Relaxed point defects in In4Se5S (P1)

Each is one defect in a periodic cell, named by the atoms that it adds and removes. Nearby atoms may have rearranged, and its site needn't be the most stable one. Unless it was free, the lattice is the bulk crystal's, which may come from another functional.

One interstitial In atom (In21S5Se25, charge +2, atomic moments summing to 0.7 μB), relaxed in r2SCAN:
51
Lattice="-9.4552 0.0193 6.6988 -8.3034 -6.1495 -6.7595 0.0372 -12.368 0.0155" pbc="T T T"
Se -9.392 -11.304 -5.948
Se -9.434 -7.107 -5.658
In -5.965 -5.089 -3.489
In -12.847 -17.483 -3.379
In -9.581 -15.496 -3.432
In -6.005 -9.356 -3.438
In -13.136 -9.325 -3.282
In -9.292 -11.292 -3.227
S -3.568 -5.15 -2.767
Se -7.054 -15.238 -2.667
Se -10.866 -13.306 -2.69
Se -10.603 -9.078 -2.663
Se -3.502 -9.054 -2.677
Se -7.33 -7.174 -2.675
Se -3.733 -13.32 -2.626
S -7.015 -11.317 -2.467
S -10.643 -5.101 -2.516
In -3.608 -5.227 -0.202
In -14.239 -15.364 -0.072
In -17.518 -13.464 -0.105
In -3.61 -9.297 -0.087
In -7.19 -7.232 -0.061
In -7.382 -2.991 -0.077
In -10.593 -13.345 -0.047
In -3.321 -13.255 -0.034
In -10.757 -9.203 -0.026
In -14.031 -7.15 -0.01
Se -11.722 -15.636 0.642
Se -15.267 -9.402 0.632
Se -15.643 -5.159 0.615
Se -12.132 -11.339 0.685
Se -8.227 -9.508 0.678
Se -1.122 -9.46 0.702
Se -8.595 -5.178 0.731
Se -4.959 -11.364 0.752
Se -4.827 -3.019 0.775
Se -8.271 -13.243 0.933
Se -15.27 -13.319 0.993
Se -4.81 -7.25 1.028
Se -11.711 -7.086 0.962
In -11.866 -3.012 3.224
In -11.681 -11.253 3.275
In -8.357 -9.392 3.314
In -8.134 -5.14 3.345
Se -9.372 -2.885 4.01
Se -5.848 -9.13 4.055
Se -9.639 -7.179 4.076
S -5.865 -5.239 4.138
Se -6.109 -0.979 4.131
S -9.484 -11.31 4.246
In -9.416 -2.827 6.619

S in place of one In atom (In19S6Se25, charge +3), loosely relaxed in r2SCAN:
50
Lattice="-9.4552 0.0193 6.6988 -8.3034 -6.1495 -6.7595 0.0372 -12.368 0.0155" pbc="T T T"
Se -9.339 -15.657 -5.975
Se -9.318 -7.036 -5.827
In -5.959 -9.34 -3.459
In -9.53 -15.245 -3.418
In -9.29 -11.13 -3.434
In -5.81 -4.988 -3.445
Se -10.876 -13.125 -2.758
Se -3.452 -9.288 -2.67
Se -10.702 -9.012 -2.683
Se -7.159 -7.089 -2.682
Se -7.031 -15.199 -2.594
Se -3.635 -13.55 -2.546
S -7.097 -11.222 -2.458
S -3.429 -4.713 -2.336
S -10.955 -16.948 -2.026
In -14.232 -15.33 -0.3
In -10.386 -13.343 -0.209
Se -11.556 -15.893 -0.139
In -10.74 -9.246 -0.065
In -17.497 -13.384 -0.028
In -3.533 -9.254 -0.049
In -6.922 -7.299 -0.043
In -14.036 -7.207 -0.002
In -7.18 -3.054 0.015
In -0.064 -3.041 0.04
In -3.386 -1.136 0.171
Se -8.213 -9.507 0.632
Se -15.298 -9.44 0.617
Se -8.491 -5.274 0.618
Se -12.025 -11.486 0.677
Se -1.311 -5.231 0.723
Se -15.487 -5.111 0.667
Se -4.85 -11.421 0.76
Se -4.543 -7.088 0.766
Se -4.672 -3.342 0.761
Se -15.17 -13.367 0.984
Se -11.737 -7.186 1.019
Se -8.259 -13.435 1.124
In -8.505 -9.358 3.237
In -8.308 -5.242 3.204
In -11.579 -11.412 3.264
In -4.833 -11.217 3.361
In -4.915 -3.183 3.368
S -12.037 -3.135 3.441
Se -5.977 -8.941 3.871
Se -9.81 -2.962 3.988
Se -9.767 -7.195 4.138
Se -6.158 -0.956 4.148
S -9.412 -11.333 4.288
S -6.259 -4.917 4.407

S in place of one In atom (In19S6Se25, charge +1), loosely relaxed in r2SCAN:
50
Lattice="-9.4552 0.0193 6.6988 -8.3034 -6.1495 -6.7595 0.0372 -12.368 0.0155" pbc="T T T"
Se -9.386 -15.7 -5.932
Se -9.348 -7.219 -5.823
In -9.256 -11.118 -3.467
In -9.56 -15.248 -3.375
In -5.979 -9.298 -3.389
In -5.817 -5.02 -3.436
Se -10.864 -13.106 -2.748
Se -10.61 -8.97 -2.691
S -3.492 -4.416 -2.705
Se -7.092 -15.255 -2.562
Se -4.014 -13.297 -2.615
Se -3.466 -9.15 -2.627
Se -7.214 -7.085 -2.622
S -14.03 -11.441 -2.543
S -7.099 -11.201 -2.409
S -10.936 -16.946 -1.948
In -14.276 -15.419 -0.217
In -10.447 -13.335 -0.177
Se -11.589 -15.886 -0.069
In -10.739 -9.234 -0.071
In -17.583 -13.424 -0.025
In -3.577 -9.265 -0.009
In -14.076 -7.269 0.002
In -6.951 -7.237 0.024
In -3.355 -1.176 -0.012
In -7.215 -3.09 0.063
Se -12.061 -11.442 0.684
Se -15.255 -9.484 0.72
Se -8.229 -9.479 0.674
Se -15.575 -5.191 0.658
Se -1.301 -5.225 0.714
Se -4.678 -3.332 0.708
Se -4.792 -11.469 0.804
Se -8.451 -5.265 0.837
Se -15.244 -13.399 0.946
Se -4.584 -7.148 0.898
Se -8.246 -13.363 1.016
Se -11.752 -7.159 0.979
S -12.521 -15.08 2.996
In -11.717 -11.36 3.301
In -8.532 -9.384 3.284
In -4.804 -3.253 3.348
In -4.778 -11.329 3.412
In -8.038 -5.119 3.499
Se -5.991 -9.09 3.935
Se -9.209 -2.938 4.011
Se -9.65 -7.157 4.137
Se -6.131 -1.063 4.129
S -9.522 -11.354 4.28
In -9.417 -3.077 6.509

S in place of one In atom (In19S6Se25, charge +2, atomic moments summing to 0.6 μB), loosely relaxed in r2SCAN:
50
Lattice="-9.4552 0.0193 6.6988 -8.3034 -6.1495 -6.7595 0.0372 -12.368 0.0155" pbc="T T T"
Se -9.375 -15.672 -5.951
Se -9.335 -7.143 -5.812
In -9.254 -11.125 -3.462
In -5.902 -5.007 -3.486
In -9.594 -15.233 -3.398
In -5.969 -9.313 -3.422
Se -10.891 -13.088 -2.755
Se -3.459 -9.203 -2.651
Se -10.616 -8.983 -2.69
Se -7.114 -15.235 -2.579
Se -3.854 -13.425 -2.573
Se -7.222 -7.106 -2.647
S -14.191 -11.313 -2.452
S -7.073 -11.231 -2.457
S -3.579 -4.572 -2.548
S -10.97 -16.946 -1.987
In -14.261 -15.399 -0.258
In -10.427 -13.336 -0.199
Se -11.581 -15.896 -0.091
In -10.727 -9.244 -0.07
In -17.532 -13.401 -0.013
In -3.563 -9.251 -0.031
In -14.04 -7.255 0.007
In -6.938 -7.256 -0.001
In -7.202 -3.079 0.04
In -3.37 -1.157 0.078
Se -15.56 -5.183 0.617
Se -12.047 -11.457 0.68
Se -15.254 -9.484 0.666
Se -8.213 -9.49 0.661
Se -1.292 -5.215 0.705
Se -4.671 -3.341 0.719
Se -4.822 -11.446 0.78
Se -8.466 -5.267 0.768
Se -4.569 -7.119 0.851
Se -15.203 -13.424 1.001
Se -11.724 -7.166 0.987
Se -8.255 -13.391 1.054
S -12.334 -2.92 3.237
In -11.666 -11.384 3.283
In -8.537 -9.344 3.264
In -4.803 -3.239 3.344
In -4.831 -11.279 3.38
In -8.124 -5.134 3.394
Se -5.994 -9.023 3.908
Se -9.351 -2.884 4.005
Se -9.688 -7.131 4.148
Se -6.12 -1.05 4.141
S -9.489 -11.314 4.296
In -9.433 -3.039 6.604

Se in place of one In atom (In19S5Se26, charge +3), loosely relaxed in r2SCAN:
50
Lattice="-9.4552 0.0193 6.6988 -8.3034 -6.1495 -6.7595 0.0372 -12.368 0.0155" pbc="T T T"
In -8.365 -9.213 -6.684
Se -9.357 -15.675 -5.969
Se -9.323 -7.039 -5.846
In -5.83 -4.985 -3.45
In -9.548 -15.262 -3.413
In -9.263 -11.15 -3.42
In -5.968 -9.325 -3.435
Se -10.877 -13.124 -2.768
Se -3.458 -9.218 -2.659
Se -10.669 -9.02 -2.691
Se -7.181 -7.082 -2.669
Se -7.047 -15.196 -2.595
Se -3.672 -13.472 -2.537
S -7.074 -11.224 -2.432
S -3.457 -4.789 -2.405
S -14.471 -11.104 -2.346
S -10.954 -16.974 -2.035
In -14.252 -15.363 -0.314
In -10.422 -13.343 -0.215
Se -11.575 -15.893 -0.104
In -10.745 -9.233 -0.073
In -17.514 -13.406 -0.017
In -3.552 -9.238 -0.035
In -6.939 -7.276 -0.035
In -14.055 -7.23 -0.007
In -7.193 -3.033 0.018
In -3.397 -1.123 0.167
Se -15.293 -9.468 0.645
Se -8.219 -9.496 0.623
Se -12.036 -11.463 0.679
Se -8.486 -5.249 0.657
Se -1.314 -5.247 0.741
Se -15.511 -5.131 0.656
Se -4.676 -3.339 0.741
Se -4.86 -11.413 0.758
Se -4.571 -7.09 0.815
Se -15.171 -13.389 0.962
Se -11.746 -7.164 0.986
Se -8.288 -13.406 1.1
In -8.505 -9.358 3.225
In -8.236 -5.257 3.242
In -11.609 -11.351 3.272
Se -11.98 -3.094 3.321
In -4.837 -11.232 3.363
In -4.876 -3.196 3.354
Se -5.979 -8.955 3.864
Se -9.665 -2.976 4.041
Se -9.738 -7.191 4.143
Se -6.149 -0.986 4.135
S -9.43 -11.325 4.271

Se in place of one In atom (In19S5Se26, charge +1), relaxed in r2SCAN:
50
Lattice="-9.4552 0.0193 6.6988 -8.3034 -6.1495 -6.7595 0.0372 -12.368 0.0155" pbc="T T T"
Se -9.462 -7.139 -5.8
In -9.57 -15.54 -3.451
In -12.854 -17.485 -3.442
In -6.022 -9.341 -3.379
In -5.808 -5.094 -3.376
In -9.338 -11.229 -3.334
Se -3.638 -13.346 -2.756
Se -7.082 -15.22 -2.662
Se -10.907 -13.328 -2.669
Se -3.502 -9.079 -2.668
Se -10.6 -8.991 -2.722
Se -7.267 -7.135 -2.574
S -14.118 -11.259 -2.496
S -7.103 -11.299 -2.453
S -10.669 -5.111 -2.518
S -3.613 -5.049 -2.398
In -14.218 -15.509 -0.078
Se -10.83 -13.486 -0.066
In -3.393 -13.368 -0.119
In -10.658 -8.913 -0.077
In -14.192 -7.197 -0.053
In -7.322 -3.028 -0.087
In -17.495 -13.379 0.005
In -3.569 -9.173 -0.048
In -6.849 -7.162 0.036
In -0.098 -3.059 -0.02
Se -11.657 -16.007 0.588
Se -4.896 -11.348 0.694
Se -11.965 -11.043 0.658
Se -1.062 -9.465 0.7
Se -15.336 -9.445 0.677
Se -8.182 -9.333 0.7
Se -15.701 -5.186 0.716
Se -4.829 -3.117 0.686
Se -8.685 -13.294 0.784
Se -1.321 -5.261 0.795
Se -8.46 -5.207 0.787
Se -11.867 -6.89 0.915
Se -15.146 -13.381 0.952
Se -4.523 -7.076 1.007
In -11.892 -3.22 3.221
In -11.631 -11.229 3.266
In -8.339 -9.322 3.331
In -4.821 -3.12 3.33
In -8.059 -5.131 3.41
Se -9.401 -2.947 4.046
Se -5.818 -9.135 4.064
Se -9.585 -7.138 4.148
Se -6.143 -0.959 4.062
S -9.417 -11.288 4.213

Se in place of one In atom (In19S5Se26, charge +2, atomic moments summing to 0.6 μB), loosely relaxed in r2SCAN:
50
Lattice="-9.4552 0.0193 6.6988 -8.3034 -6.1495 -6.7595 0.0372 -12.368 0.0155" pbc="T T T"
Se -9.385 -15.663 -5.952
Se -9.343 -7.124 -5.835
In -5.908 -5.032 -3.492
In -9.586 -15.242 -3.393
In -9.254 -11.14 -3.447
In -5.979 -9.311 -3.42
Se -10.896 -13.1 -2.756
Se -3.47 -9.165 -2.652
Se -10.609 -8.988 -2.696
Se -7.257 -7.114 -2.656
Se -7.101 -15.248 -2.588
Se -3.87 -13.377 -2.573
S -7.065 -11.241 -2.453
S -3.604 -4.724 -2.502
S -14.167 -11.309 -2.45
S -10.963 -16.95 -1.984
In -14.271 -15.396 -0.258
In -10.444 -13.339 -0.194
Se -11.593 -15.895 -0.075
In -10.733 -9.241 -0.076
In -17.529 -13.402 -0.011
In -3.572 -9.227 -0.03
In -14.047 -7.256 -0.006
In -6.949 -7.254 -0.014
In -7.203 -3.073 0.034
In -3.351 -13.493 0.088
Se -15.566 -5.184 0.61
Se -12.057 -11.45 0.677
Se -15.267 -9.477 0.669
Se -8.221 -9.484 0.66
Se -1.296 -5.222 0.717
Se -4.671 -3.322 0.712
Se -4.832 -11.42 0.786
Se -4.584 -7.095 0.847
Se -8.464 -5.26 0.774
Se -15.199 -13.413 0.998
Se -8.253 -13.373 1.023
Se -11.733 -7.165 0.981
Se -12.182 -2.972 3.249
In -11.685 -11.346 3.284
In -8.532 -9.354 3.265
In -4.799 -3.229 3.336
In -4.816 -11.271 3.387
In -8.098 -5.164 3.393
Se -5.992 -9.02 3.911
Se -9.298 -2.9 4.022
Se -9.68 -7.14 4.147
Se -6.119 -1.04 4.129
S -9.501 -11.317 4.286
In -9.452 -3.043 6.623

In in place of one S atom (In21S4Se25, charge +1), relaxed in r2SCAN:
50
Lattice="-9.4552 0.0193 6.6988 -8.3034 -6.1495 -6.7595 0.0372 -12.368 0.0155" pbc="T T T"
Se -9.438 -7.106 -5.755
In -12.854 -17.474 -3.396
In -9.625 -15.496 -3.449
In -6.088 -9.393 -3.436
In -9.323 -11.368 -3.347
In -5.979 -5.298 -3.345
Se -7.122 -15.289 -2.768
Se -3.547 -9.043 -2.766
Se -3.679 -13.304 -2.659
Se -10.591 -9.135 -2.729
Se -7.596 -7.335 -2.736
Se -10.915 -13.343 -2.64
S -7.05 -11.426 -2.559
S -10.662 -5.105 -2.524
In -3.841 -5.073 -1.522
In -3.542 -9.167 -0.16
In -7.098 -7.175 -0.17
In -7.297 -2.94 -0.183
In -17.54 -13.33 -0.077
In -3.361 -13.225 -0.074
In -10.691 -9.202 -0.087
In -14.081 -7.209 -0.093
In -14.253 -15.432 0.042
In -10.589 -13.448 0.012
Se -4.564 -6.841 0.478
Se -4.729 -3.119 0.546
Se -15.282 -9.447 0.638
Se -12.044 -11.338 0.654
Se -4.914 -11.229 0.722
Se -8.154 -9.413 0.71
Se -1.095 -9.4 0.675
Se -15.639 -5.228 0.687
Se -1.281 -5.163 0.738
Se -8.507 -5.135 0.676
Se -11.727 -7.079 0.816
Se -11.77 -15.659 0.896
Se -15.253 -13.295 0.949
Se -8.245 -13.267 0.932
In -11.669 -11.244 3.249
In -8.352 -9.302 3.34
In -8.09 -5.07 3.295
In -4.773 -3.248 3.28
In -11.761 -3.186 3.589
Se -9.192 -2.784 4.035
Se -6.056 -1.043 4.011
Se -5.844 -9.152 4.144
Se -9.627 -7.079 4.07
S -5.819 -5.261 4.057
S -9.487 -11.222 4.255
In -9.455 -2.941 6.641

In in place of one S atom (In21S4Se25, charge +3), loosely relaxed in r2SCAN:
50
Lattice="-9.4552 0.0193 6.6988 -8.3034 -6.1495 -6.7595 0.0372 -12.368 0.0155" pbc="T T T"
Se -9.428 -7.076 -5.715
In -9.597 -15.492 -3.461
In -6.026 -9.436 -3.494
In -6.151 -5.158 -3.524
In -12.841 -17.473 -3.393
In -9.41 -11.299 -3.39
Se -7.027 -15.252 -2.697
Se -10.896 -13.334 -2.679
S -7.122 -11.41 -2.654
Se -10.582 -9.061 -2.71
Se -3.531 -9.064 -2.733
Se -7.364 -7.26 -2.676
Se -3.757 -13.303 -2.63
S -10.657 -5.062 -2.47
In -3.619 -5.134 -1.112
In -14.24 -15.311 -0.09
In -17.553 -13.384 -0.135
In -10.701 -9.212 -0.071
In -3.567 -9.232 -0.122
In -14.012 -7.236 -0.108
In -7.273 -2.992 -0.083
In -10.539 -13.39 -0.046
In -3.351 -13.245 -0.024
In -7.106 -7.2 -0.049
Se -15.296 -9.439 0.584
Se -15.545 -5.185 0.61
Se -1.307 -5.151 0.624
Se -11.755 -15.678 0.725
Se -12.06 -11.358 0.658
Se -4.941 -11.289 0.732
Se -8.158 -9.474 0.661
Se -1.094 -9.436 0.676
Se -4.608 -6.954 0.671
Se -8.545 -5.161 0.693
Se -4.713 -3.117 0.654
Se -8.22 -13.275 0.936
Se -11.708 -7.099 0.887
Se -15.308 -13.3 0.988
In -11.657 -11.247 3.252
In -8.36 -9.379 3.298
In -8.094 -5.147 3.304
In -11.85 -2.981 3.293
In -4.79 -3.205 3.358
Se -5.849 -9.12 4.038
Se -9.643 -7.148 4.034
Se -9.367 -2.904 4.01
Se -6.092 -1.013 4.032
S -5.841 -5.219 4.135
S -9.472 -11.296 4.247
In -9.466 -2.874 6.633

In in place of one S atom (In21S4Se25, charge -1), relaxed in r2SCAN:
50
Lattice="-9.4552 0.0193 6.6988 -8.3034 -6.1495 -6.7595 0.0372 -12.368 0.0155" pbc="T T T"
Se -9.443 -7.144 -5.762
In -12.849 -17.447 -3.43
In -9.543 -15.458 -3.434
In -6.065 -9.314 -3.413
In -5.534 -5.244 -3.387
In -9.23 -11.281 -3.293
Se -7.054 -15.31 -2.748
Se -10.85 -13.263 -2.721
Se -3.659 -13.315 -2.701
Se -10.602 -9.075 -2.693
Se -3.537 -9.012 -2.674
Se -7.475 -7.231 -2.728
S -10.62 -5.12 -2.656
S -6.979 -11.335 -2.458
In -3.574 -5.436 -1.111
In -7.123 -7.219 -0.155
In -7.29 -2.949 -0.189
In -14.258 -15.423 -0.085
In -10.609 -13.372 -0.072
In -17.582 -13.337 -0.086
In -3.342 -13.314 -0.144
In -3.654 -9.23 -0.065
In -10.798 -9.137 -0.067
In -14.141 -7.117 -0.081
Se -11.757 -15.585 0.576
Se -15.289 -9.39 0.646
Se -15.697 -5.155 0.584
Se -4.74 -3.144 0.611
Se -4.932 -11.375 0.707
Se -12.088 -11.3 0.676
Se -8.285 -9.434 0.674
Se -1.144 -9.386 0.677
Se -8.502 -5.144 0.689
Se -1.215 -5.124 0.82
Se -15.271 -13.3 0.877
Se -8.268 -13.262 0.894
Se -11.815 -7.034 0.915
Se -4.817 -7.206 1
In -11.703 -11.25 3.29
In -8.365 -9.297 3.294
In -8.076 -5.017 3.308
In -4.789 -3.17 3.284
In -11.994 -3.546 3.357
Se -5.847 -9.099 4.022
Se -9.269 -2.808 3.96
Se -6.07 -0.979 4.034
Se -9.603 -7.064 4.055
S -5.803 -5.199 4.086
S -9.493 -11.197 4.249
In -9.445 -2.917 6.535

In in place of one S atom (In21S4Se25, charge +2, atomic moments summing to 0.6 μB), relaxed in r2SCAN:
50
Lattice="-9.4552 0.0193 6.6988 -8.3034 -6.1495 -6.7595 0.0372 -12.368 0.0155" pbc="T T T"
Se -9.43 -7.085 -5.738
In -9.577 -15.526 -3.457
In -6.081 -9.413 -3.464
In -12.851 -17.469 -3.388
In -9.4 -11.351 -3.385
In -5.911 -5.24 -3.343
Se -3.554 -9.064 -2.763
Se -7.051 -15.287 -2.73
Se -10.9 -13.379 -2.66
Se -10.58 -9.101 -2.729
Se -7.48 -7.28 -2.727
Se -3.731 -13.292 -2.645
S -7.112 -11.435 -2.645
S -10.656 -5.106 -2.509
In -3.687 -5.044 -1.253
In -3.553 -9.184 -0.154
In -17.555 -13.355 -0.12
In -3.35 -13.205 -0.055
In -10.689 -9.217 -0.084
In -14.052 -7.219 -0.091
In -7.123 -7.187 -0.132
In -7.293 -2.961 -0.143
In -14.263 -15.385 -0.003
In -10.566 -13.429 -0.012
Se -12.055 -11.352 0.645
Se -15.297 -9.444 0.607
Se -4.602 -6.88 0.556
Se -1.318 -5.15 0.646
Se -4.723 -3.092 0.601
Se -4.927 -11.239 0.729
Se -8.151 -9.449 0.683
Se -1.097 -9.415 0.667
Se -15.572 -5.214 0.723
Se -8.531 -5.144 0.681
Se -11.779 -15.668 0.84
Se -11.708 -7.092 0.83
Se -8.24 -13.277 0.949
Se -15.296 -13.294 0.968
In -11.665 -11.25 3.239
In -8.355 -9.345 3.319
In -8.091 -5.104 3.295
In -4.783 -3.217 3.328
In -11.838 -3.1 3.471
Se -9.634 -7.114 4.039
Se -9.285 -2.84 4.009
Se -6.083 -1.026 4.025
Se -5.853 -9.139 4.11
S -5.819 -5.249 4.068
S -9.484 -11.262 4.248
In -9.462 -2.897 6.623

In in place of one Se atom (In21S5Se24, charge +1), relaxed in r2SCAN:
50
Lattice="-9.4552 0.0193 6.6988 -8.3034 -6.1495 -6.7595 0.0372 -12.368 0.0155" pbc="T T T"
Se -9.346 -6.941 -6.007
In -5.954 -9.305 -3.461
In -12.784 -17.462 -3.429
In -9.298 -11.216 -3.428
In -9.534 -15.416 -3.303
In -5.869 -5.013 -3.331
Se -3.726 -13.367 -2.678
Se -10.57 -9.004 -2.71
Se -7.292 -7.151 -2.706
Se -10.823 -13.216 -2.619
S -7.041 -11.273 -2.576
Se -3.421 -9.115 -2.638
S -14.19 -11.254 -2.506
S -10.618 -5.068 -2.505
S -3.607 -5.119 -2.5
Se -7.06 -15.193 -2.435
In -14.343 -15.367 -0.094
In -10.796 -9.106 -0.084
In -6.969 -7.227 -0.104
In -3.372 -13.426 -0.045
In -17.613 -13.329 -0.036
In -10.715 -13.197 0.047
In -3.617 -9.234 -0.012
In -14.096 -7.098 -0.003
In -7.064 -2.901 0.262
Se -11.829 -15.606 0.565
Se -12.317 -11.154 0.618
Se -8.255 -9.483 0.571
Se -15.306 -9.369 0.59
Se -4.929 -11.431 0.725
Se -8.45 -5.2 0.683
Se -15.685 -5.131 0.721
Se -1.342 -5.123 0.68
Se -4.489 -3.348 0.676
Se -1.114 -9.391 0.801
Se -11.762 -7.003 0.941
Se -15.318 -13.304 0.987
Se -4.698 -7.18 0.984
In -8.593 -13.428 1.886
In -11.765 -11.314 3.176
In -8.277 -9.379 3.182
In -12.035 -3.195 3.155
In -8.067 -5.268 3.255
In -4.743 -3.202 3.285
S -9.32 -11.595 3.713
Se -9.462 -3.028 3.891
Se -5.838 -9.14 4.036
Se -9.599 -7.273 4.073
Se -6.011 -0.983 4.08
In -9.498 -2.921 6.624

In in place of one Se atom (In21S5Se24, charge +3), relaxed in r2SCAN:
50
Lattice="-9.4552 0.0193 6.6988 -8.3034 -6.1495 -6.7595 0.0372 -12.368 0.0155" pbc="T T T"
Se -9.373 -7.028 -5.849
In -12.79 -17.404 -3.466
In -9.539 -15.514 -3.45
In -9.271 -11.174 -3.465
In -5.967 -9.307 -3.45
In -5.815 -5.076 -3.413
Se -10.762 -13.252 -2.716
Se -3.437 -9.068 -2.667
Se -10.608 -9.001 -2.743
Se -7.298 -7.134 -2.698
Se -7.044 -15.165 -2.635
Se -3.742 -13.341 -2.643
S -14.185 -11.294 -2.479
S -7.058 -11.258 -2.531
S -10.652 -5.057 -2.469
S -3.58 -5.116 -2.524
In -10.856 -13.314 -0.152
In -14.312 -15.365 -0.093
In -10.741 -9.066 -0.123
In -6.957 -7.239 -0.098
In -7.104 -3.217 -0.094
In -17.614 -13.339 -0.042
In -3.356 -13.347 -0.026
In -3.638 -9.173 -0.04
In -14.166 -7.157 -0.028
In -0.043 -2.987 -0.005
Se -11.726 -15.614 0.637
Se -8.236 -9.473 0.605
Se -15.285 -9.44 0.603
Se -4.947 -11.38 0.708
Se -12.111 -11.231 0.678
Se -1.122 -9.438 0.685
Se -8.545 -5.217 0.714
Se -1.38 -5.154 0.679
Se -15.674 -5.134 0.666
Se -4.65 -3.224 0.678
Se -11.821 -7.017 0.888
Se -15.327 -13.341 1.037
Se -4.689 -7.118 0.987
In -8.35 -13.293 2.239
In -8.29 -9.302 3.222
In -11.76 -11.285 3.295
In -8.075 -5.239 3.315
In -4.784 -3.242 3.303
In -11.988 -3.142 3.259
S -9.345 -11.485 3.888
Se -5.827 -9.096 4.047
Se -9.431 -3.013 3.997
Se -6.054 -0.972 3.997
Se -9.639 -7.219 4.072

In in place of one Se atom (In21S5Se24, charge +5), relaxed in r2SCAN:
50
Lattice="-9.4552 0.0193 6.6988 -8.3034 -6.1495 -6.7595 0.0372 -12.368 0.0155" pbc="T T T"
In -8.36 -9.258 -6.597
Se -9.365 -7.154 -5.603
In -9.351 -11.238 -3.473
In -6.14 -5.103 -3.506
In -9.571 -15.306 -3.394
In -6.041 -9.416 -3.296
Se -10.663 -9.033 -2.772
Se -7.043 -15.141 -2.737
S -10.764 -5.054 -2.719
Se -7.351 -7.175 -2.561
Se -10.863 -13.218 -2.484
Se -3.563 -8.957 -2.545
Se -3.786 -13.04 -2.414
S -7.222 -11.301 -2.345
Se -14.766 -13.924 -0.361
In -17.441 -13.58 -0.213
In -10.809 -9.217 -0.193
In -11.174 -4.91 -0.246
In -10.022 -12.783 -0.077
In -7.073 -2.835 -0.132
In -14.324 -7.353 -0.038
In -7.11 -7.228 0.023
In -3.64 -9.179 0.061
In -3.366 -13.258 0.243
In -13.606 -16.096 0.588
Se -8.323 -9.454 0.62
Se -15.797 -5.282 0.567
Se -4.606 -3.254 0.612
Se -1.215 -5.42 0.7
Se -8.537 -5.008 0.674
Se -12.001 -11.366 0.817
Se -5.019 -11.312 0.778
Se -15.302 -9.628 0.767
Se -1.105 -9.485 0.779
Se -11.898 -7.195 0.971
Se -8.126 -13.435 1.345
Se -4.936 -7.365 1.439
S -13.11 -4.702 3.026
In -8.449 -9.126 3.206
In -4.873 -3.094 3.261
In -4.852 -11.034 3.372
In -8.331 -4.964 3.388
In -11.579 -11.091 3.46
Se -5.877 -8.49 3.861
Se -9.821 -7.019 4.021
In -11.997 -2.826 4.004
Se -6.129 -0.884 4.107
S -6.07 -4.972 4.202
Se -9.467 -2.727 4.228
S -9.335 -11.073 4.323

In in place of one Se atom (In21S5Se24, charge -1), relaxed in r2SCAN:
50
Lattice="-9.4552 0.0193 6.6988 -8.3034 -6.1495 -6.7595 0.0372 -12.368 0.0155" pbc="T T T"
Se -9.37 -7.04 -5.905
In -9.379 -11.328 -3.455
In -12.862 -17.473 -3.422
In -9.546 -15.454 -3.432
In -6.081 -9.363 -3.424
In -5.849 -5.085 -3.388
Se -7.066 -15.294 -2.677
Se -10.885 -13.316 -2.707
Se -10.583 -9.097 -2.697
Se -3.567 -9.093 -2.674
Se -7.32 -7.169 -2.657
Se -3.736 -13.37 -2.645
S -10.663 -5.077 -2.583
S -7.148 -11.334 -2.52
S -14.229 -11.229 -2.507
S -3.594 -5.116 -2.514
In -14.267 -15.409 -0.061
In -17.618 -13.348 -0.067
In -10.779 -9.227 -0.064
In -3.615 -9.247 -0.054
In -3.377 -13.499 -0.018
In -10.295 -13.26 0.026
In -13.999 -7.198 0.048
In -6.98 -7.215 -0.043
In -7.284 -2.671 0.076
Se -11.767 -15.579 0.609
Se -12.229 -11.273 0.63
Se -15.328 -9.421 0.648
Se -4.574 -3.362 0.632
Se -4.903 -11.444 0.714
Se -8.242 -9.495 0.672
Se -1.095 -9.454 0.674
Se -15.604 -5.214 0.676
Se -8.451 -5.206 0.667
Se -1.354 -5.161 0.665
Se -15.285 -13.286 0.859
Se -11.643 -7.063 0.914
Se -4.691 -7.23 1.019
In -8.055 -12.743 1.913
In -11.813 -11.272 3.2
In -8.101 -5.145 3.224
In -11.991 -3.172 3.179
In -4.754 -3.228 3.217
In -8.41 -9.294 3.29
Se -9.441 -2.928 3.925
S -9.557 -11.276 4.145
Se -5.903 -9.16 4.059
Se -9.654 -7.125 4.069
Se -5.983 -1.036 4.165
In -9.5 -2.964 6.59

In in place of one Se atom (In21S5Se24, charge -3), loosely relaxed in r2SCAN:
50
Lattice="-9.4552 0.0193 6.6988 -8.3034 -6.1495 -6.7595 0.0372 -12.368 0.0155" pbc="T T T"
Se -9.422 -7.124 -5.699
In -9.624 -15.363 -3.43
In -9.344 -11.261 -3.439
In -6.005 -9.337 -3.39
In -5.834 -5.166 -3.388
Se -10.635 -9.068 -2.685
Se -3.49 -9.121 -2.671
Se -7.12 -15.336 -2.648
Se -3.669 -13.436 -2.591
Se -10.815 -13.219 -2.624
Se -7.328 -7.199 -2.576
S -10.794 -5.004 -2.603
S -7.118 -11.272 -2.502
S -14.187 -11.237 -2.518
S -3.754 -5.034 -2.243
In -17.579 -13.333 -0.082
In -3.355 -13.403 -0.032
In -10.829 -9.254 -0.04
In -3.553 -9.228 -0.041
In -6.875 -7.228 0.034
In -14.175 -7.087 -0.028
In -7.137 -2.911 -0.03
In -13.918 -15.383 0.112
In -10.509 -13.73 0.168
In -11.311 -4.083 0.195
Se -12.006 -11.464 0.74
Se -4.915 -11.352 0.686
Se -15.241 -9.393 0.69
Se -8.255 -9.4 0.669
Se -1.056 -9.449 0.72
Se -11.742 -6.943 0.699
Se -15.724 -5.156 0.737
Se -1.342 -5.149 0.706
Se -4.641 -3.262 0.72
Se -8.358 -5.163 0.754
Se -15.296 -13.297 0.894
Se -8.035 -13.139 0.86
Se -4.545 -7.148 0.982
In -12.029 -3.409 2.904
In -11.736 -11.385 3.319
In -4.746 -11.193 3.312
In -8.437 -9.318 3.283
In -4.842 -3.104 3.328
In -8.147 -5.03 3.414
Se -6.004 -9.071 4.084
Se -9.674 -7.095 4.054
Se -9.492 -2.921 4.087
Se -6.172 -0.94 4.088
S -9.528 -11.219 4.292
In -9.464 -2.966 6.669
